Relaxed structures: In0.1875Ga0.8125Sb/AlAs0.25Sb0.75 on AlAs0.25Sb0.75(001)

Each layer is strained to the substrate's lattice, and an alloy is one quasirandom cell.

A superlattice of the two layers (Al24As6Ga20In4Sb42), relaxed in r2SCAN:
96
Lattice="8.5419 0 0 0 8.5419 0 0 0 37.0888" pbc="T T T"
Ga 0.035 4.194 0.731
In 0.001 0.081 0.778
Ga 4.24 4.279 0.766
Ga 4.269 8.535 0.819
Sb 2.147 4.257 2.345
Sb 6.398 4.257 2.286
Sb 2.226 0.004 2.435
Sb 6.315 0.007 2.428
Ga 2.199 2.153 3.939
Ga 6.343 2.168 3.918
Ga 2.171 6.381 3.921
Ga 6.372 6.369 3.895
Sb 8.537 2.14 5.36
Sb 8.536 6.398 5.373
Sb 4.278 6.387 5.534
Sb 4.276 2.151 5.571
In 8.538 0.003 7.115
Ga 4.272 4.277 7.117
In 8.541 4.264 7.125
Ga 4.274 8.533 7.118
Sb 2.239 4.271 8.759
Sb 6.302 4.271 8.759
Sb 2.223 8.539 8.781
Sb 6.317 8.539 8.781
Ga 6.35 2.15 10.311
Ga 2.192 2.152 10.315
Ga 2.19 6.388 10.315
Ga 6.351 6.39 10.31
Sb 8.537 2.222 11.78
Sb 8.537 6.317 11.775
Sb 4.275 2.139 11.937
Sb 4.275 6.402 11.933
Ga 8.528 4.274 13.436
In 8.541 8.537 13.426
Ga 4.284 4.272 13.487
Ga 4.271 8.54 13.47
Sb 2.127 4.274 14.995
Sb 6.414 4.274 15.054
Sb 2.214 8.537 15.08
Sb 6.327 8.536 15.086
Ga 6.391 2.126 16.611
Ga 2.148 2.158 16.566
Ga 2.162 6.383 16.581
Ga 6.379 6.415 16.63
Sb 0.022 2.111 18.119
Sb 0.023 6.433 18.117
Sb 4.245 2.134 18.155
Sb 4.245 6.408 18.201
Al 0.006 4.275 19.631
Al 4.264 4.247 19.725
Al 0.109 8.54 19.732
Al 4.152 0.024 19.775
As 2.107 0.022 21.231
Sb 6.423 0.016 21.203
Sb 2.1 4.261 21.24
Sb 6.44 4.251 21.23
Al 2.031 2.039 22.724
Al 6.414 6.415 22.749
Al 2.12 6.517 22.666
Al 6.524 2.122 22.806
As 0.025 2.113 24.224
Sb 4.258 2.119 24.203
Sb 0.019 6.42 24.286
Sb 4.247 6.422 24.268
Al 0.002 0.13 25.722
Al 0.016 4.134 25.703
Al 4.272 0.034 25.81
Al 4.257 4.237 25.787
Sb 2.113 0.064 27.322
Sb 6.431 0.064 27.323
Sb 2.114 4.202 27.327
Sb 6.428 4.207 27.328
Al 2.117 6.408 28.778
Al 6.425 6.423 28.802
Al 2.133 2.128 28.984
Al 6.408 2.115 29.002
As 0.016 2.112 30.346
As 4.253 2.102 30.336
Sb 4.256 6.434 30.345
Sb 0.016 6.428 30.361
Al 4.264 4.141 31.733
Al 0.007 4.156 31.746
Al 0.095 0.116 31.839
Al 4.172 0.129 31.861
As 2.116 0.083 33.309
Sb 6.422 0.069 33.324
Sb 2.141 4.23 33.297
Sb 6.402 4.207 33.288
Al 2.142 6.523 34.676
Al 2.049 2.065 34.847
Al 6.393 6.397 34.773
Al 6.512 2.153 34.954
As 0.036 2.211 36.31
Sb 0.025 6.342 36.26
Sb 4.241 6.433 36.317
Sb 4.253 2.114 36.365
